Relaxed crystal structures

CdGa2Te4 (I-42m), relaxed in r2SCAN+rVV10:
{"group": "I-42m", "cell": {"a": 5.964, "c": 12.481}, "sites": [["Cd", "2a", 0, 0, 0], ["Ga", "4d", 0, 0.5, 0.25], ["Te", "8i", 0.2786, 0.2786, 0.1231]]}

CdGaAlTe4 (I-4), relaxed in r2SCAN+rVV10:
{"group": "I-4", "cell": {"a": 5.972, "c": 12.511}, "sites": [["Cd", "2a", 0, 0, 0], ["Ga", "2c", 0, 0.5, 0.25], ["Al", "2d", 0, 0.5, 0.75], ["Te", "8g", 0.2779, 0.2775, 0.1236]]}

HgCdSiTe4 (I-4), relaxed in r2SCAN+rVV10:
{"group": "I-4", "cell": {"a": 6.465, "c": 11.292}, "sites": [["Cd", "2a", 0, 0, 0], ["Hg", "2b", 0, 0, 0.5], ["Si", "2c", 0, 0.5, 0.25], ["Te", "8g", 0.2449, 0.2549, 0.1472]]}

Cd2GeTe4 (I-42m), relaxed in r2SCAN+rVV10:
{"group": "I-42m", "cell": {"a": 6.473, "c": 11.493}, "sites": [["Ge", "2a", 0, 0, 0], ["Cd", "4d", 0, 0.5, 0.25], ["Te", "8i", 0.2504, 0.2504, 0.1062]]}

HgCdSiTe4 (P-421m), relaxed in r2SCAN+rVV10:
{"group": "P-42_1m", "cell": {"a": 6.467, "c": 11.291}, "sites": [["Cd", "2a", 0, 0, 0], ["Hg", "2b", 0, 0, 0.5], ["Si", "2c", 0, 0.5, 0.2506], ["Te", "4e", 0.2443, 0.7443, 0.1466], ["Te", "4e", 0.2545, 0.7545, 0.6475]]}

HgCdSiTe4 (P-421m), relaxed in r2SCAN:
{"group": "P-42_1m", "cell": {"a": 6.537, "c": 11.392}, "sites": [["Cd", "2a", 0, 0, 0], ["Hg", "2b", 0, 0, 0.5], ["Si", "2c", 0, 0.5, 0.2503], ["Te", "4e", 0.2406, 0.7406, 0.145], ["Te", "4e", 0.2584, 0.7584, 0.6462]]}

HgCdSiTe4 (I-4), relaxed in r2SCAN+rVV10:
{"group": "I-4", "cell": {"a": 6.105, "c": 12.075}, "sites": [["Si", "2a", 0, 0, 0], ["Cd", "2b", 0, 0, 0.5], ["Hg", "2c", 0, 0.5, 0.25], ["Te", "8g", 0.2582, 0.1945, 0.1312]]}

HgCdSiTe4 (Pc), relaxed in r2SCAN+rVV10:
{"group": "Pn", "cell": {"a": 8.581, "b": 7.413, "c": 7.099, "beta": 90.92}, "sites": [["Si", "2a", 0, 0.8317, 0], ["Cd", "2a", 0.501, 0.8516, 0.0008], ["Hg", "2a", 0.2517, 0.3219, 0.0036], ["Te", "2a", 0.0355, 0.7958, 0.3537], ["Te", "2a", 0.4683, 0.8445, 0.3996], ["Te", "2a", 0.269, 0.3597, 0.4019], ["Te", "2a", 0.7279, 0.317, 0.3429]]}
